Relaxed surfaces of Cs2NaErF6 (Fm-3m)

Miller indices refer to the conventional cell with roughly a = 9.0 Å. A slab's termination, or an adsorbate's site, needn't be the most stable one. Unless it was free, the lattice is the bulk crystal's, which may come from another functional.

A (100) slab (6 Cs, 3 Er, 18 F and 3 Na atoms), relaxed in r2SCAN:
30
Lattice="6.3532 0 0 0 6.3532 0 0 0 29.8572" pbc="T T F"
F 0 0 8.224
Cs 3.177 0 8.289
Er 0 0 10.327
F 1.592 1.476 10.385
F 4.762 1.476 10.385
F 1.592 4.878 10.385
F 4.762 4.878 10.385
Na 3.177 3.177 10.597
F 0 0 12.506
Cs 0 3.177 12.609
Cs 3.177 0 12.683
F 3.177 3.177 12.789
Na 0 0 14.929
F 1.653 1.662 14.929
F 4.7 1.662 14.929
Er 3.177 3.177 14.929
F 1.653 4.691 14.929
F 4.7 4.691 14.929
F 3.177 3.177 17.068
Cs 3.177 0 17.174
Cs 0 3.177 17.248
F 0 0 17.351
Na 3.177 3.177 19.261
Er 0 0 19.53
F 1.592 1.476 19.472
F 4.762 1.476 19.472
F 1.592 4.878 19.472
F 4.762 4.878 19.472
F 0 0 21.633
Cs 3.177 0 21.568

A (100) slab (6 Cs, 3 Er, 18 F and 3 Na atoms), relaxed in r2SCAN with the first 10 atoms held:
30
Lattice="6.3532 0 0 0 6.3532 0 0 0 27.7086" pbc="T T F"
F 3.177 3.177 12.682
Cs 3.177 0 12.78
Cs 0 3.177 12.78
F 0 0 12.878
Er 0 0 15.026
F 1.519 1.519 15.026
F 4.834 1.519 15.026
Na 3.177 3.177 15.026
F 1.519 4.834 15.026
F 4.834 4.834 15.026
F 0 0 8.197
Cs 3.177 0 8.312
Cs 0 3.177 8.312
F 3.177 3.177 8.39
Na 0 0 10.442
F 1.661 1.661 10.516
F 4.693 1.661 10.516
Er 3.177 3.177 10.537
F 1.661 4.693 10.516
F 4.693 4.693 10.516
F 0 0 17.176
Cs 3.177 0 17.317
Cs 0 3.177 17.317
F 3.177 3.177 17.354
Er 3.177 3.177 19.421
Na 0 0 19.465
F 1.679 1.679 19.505
F 4.674 1.679 19.505
F 1.679 4.674 19.505
F 4.674 4.674 19.505

A (110) slab (8 Cs, 4 Er, 24 F and 4 Na atoms), relaxed in r2SCAN:
40
Lattice="6.3532 0 0 0 8.9848 0 0 0 28.9485" pbc="T T F"
F 1.549 0 8.379
F 4.804 0 8.379
Cs 0 2.096 9.628
Cs 0 6.888 9.628
Er 3.177 0 9.665
F 3.177 2.196 9.778
F 3.177 6.789 9.778
Na 3.177 4.492 9.979
F 1.686 0 11.286
F 4.668 0 11.286
F 1.459 4.492 11.277
F 4.894 4.492 11.277
Na 0 0 12.892
Cs 3.177 2.187 12.899
F 0 2.346 12.862
Er 0 4.492 12.852
F 0 6.638 12.862
Cs 3.177 6.798 12.899
F 1.537 4.492 14.347
F 4.816 4.492 14.347
F 1.64 0 14.601
F 4.713 0 14.601
Cs 0 2.306 16.049
Cs 0 6.679 16.049
Er 3.177 0 16.096
F 3.177 2.146 16.086
Na 3.177 4.492 16.057
F 3.177 6.839 16.086
F 1.717 0 17.671
F 4.636 0 17.671
F 1.491 4.492 17.662
F 4.862 4.492 17.662
Na 0 0 18.969
F 0 2.296 19.171
F 0 6.689 19.171
Cs 3.177 2.396 19.32
Er 0 4.492 19.284
Cs 3.177 6.589 19.32
F 1.627 4.492 20.57
F 4.726 4.492 20.57

A (111) slab (12 Cs, 6 Er, 36 F and 6 Na atoms), relaxed in r2SCAN:
60
Lattice="6.3532 0 0 0 11.0041 0 0 0 31.9422" pbc="T T F"
Na 0 10.988 8.599
F 1.676 0.909 9.443
F 4.677 0.909 9.443
Cs 0 3.877 9.458
F 3.177 3.568 9.56
Cs 3.177 8.964 9.587
F 0 9.112 9.554
F 1.515 6.506 9.652
F 4.838 6.506 9.652
Er 3.177 1.821 10.697
Er 0 7.355 10.826
F 3.177 0.047 11.953
F 1.633 2.658 11.951
F 4.72 2.658 11.951
Cs 3.177 5.468 11.988
F 0 5.588 12.055
F 1.523 8.278 12.058
F 4.831 8.278 12.058
Cs 0 0.015 12.161
Na 0 3.665 13.359
Na 3.177 9.176 13.402
Cs 3.177 1.844 14.635
F 0 1.754 14.726
F 1.659 4.617 14.728
F 4.695 4.617 14.728
Cs 0 7.325 14.687
F 3.177 7.263 14.744
F 1.524 10.136 14.737
F 4.829 10.136 14.737
Er 0 0 15.971
Er 3.177 5.502 15.971
F 1.524 0.868 17.205
F 4.829 0.868 17.205
F 3.177 3.741 17.198
F 1.659 6.387 17.215
F 4.695 6.387 17.215
F 0 9.25 17.216
Cs 0 3.679 17.255
Cs 3.177 9.16 17.307
Na 3.177 1.828 18.54
Na 0 7.339 18.583
Cs 0 10.99 19.781
F 1.523 2.726 19.884
F 4.831 2.726 19.884
F 0 5.416 19.887
Cs 3.177 5.536 19.954
F 1.633 8.346 19.991
F 4.72 8.346 19.991
F 3.177 10.957 19.989
Er 0 3.65 21.116
Er 3.177 9.183 21.245
F 1.515 4.498 22.29
F 4.838 4.498 22.29
F 0 1.892 22.389
Cs 3.177 2.04 22.355
F 3.177 7.436 22.382
Cs 0 7.127 22.484
F 1.676 10.095 22.5
F 4.677 10.095 22.5
Na 0 0.016 23.343

A (210) slab (12 Cs, 6 Er, 36 F and 6 Na atoms), relaxed in r2SCAN with the first 29 atoms held:
60
Lattice="8.9848 0 0 -4.4924 10.0453 0 0 0 29.308" pbc="T T F"
F -2.344 6.027 12.121
Na 0 6.027 12.121
F 2.344 6.027 12.121
Er 4.492 6.027 12.121
F 4.492 0.961 12.208
Cs 2.246 3.014 13.125
Cs 6.739 3.014 13.125
F 4.492 7.949 13.082
F 0 8.124 13.169
F 4.492 5.066 14.043
Na 0 0 14.13
F 2.344 0 14.13
Er 4.492 0 14.13
F 6.641 0 14.13
F 0 4.979 14.217
F 4.492 1.922 15.091
Cs -2.246 7.032 15.134
Cs 2.246 7.032 15.134
F 0 2.096 15.178
Er 0 4.018 16.139
F 2.149 4.018 16.139
Na 4.492 4.018 16.139
F 6.836 4.018 16.139
F 0 9.084 16.052
F 4.492 8.997 16.226
Cs 2.246 1.005 17.144
Cs 6.739 1.005 17.144
F 0 5.94 17.1
F 4.492 6.114 17.187
F 0 3.308 8.351
Cs -2.042 5.214 9.209
Cs 2.042 5.214 9.209
F 0 0.063 9.316
Er 0 2.021 10.035
F 2.198 2.081 10.113
F 6.787 2.081 10.113
F 0 7.044 10.074
F 4.492 6.893 10.184
Na 4.492 2.115 10.357
Cs -2.269 8.989 11.009
Cs 2.269 8.989 11.009
F 0 3.924 11.137
F 4.492 4.144 11.08
F 0 1.128 12.026
Na 0 8.137 18.027
F 0 3.161 18.131
F -2.326 7.963 18.081
F 2.326 7.963 18.081
F 4.492 2.97 18.215
Er 4.492 8.052 18.187
F 4.492 10.036 18.934
F 4.492 0.059 19.191
Cs 2.368 5.095 19.244
Cs 6.617 5.095 19.244
Na 0 1.848 19.948
Er 4.492 2.002 20.044
F 4.492 6.934 19.957
F 2.348 2.039 20.124
F 6.637 2.039 20.124
F 4.492 3.789 21.077
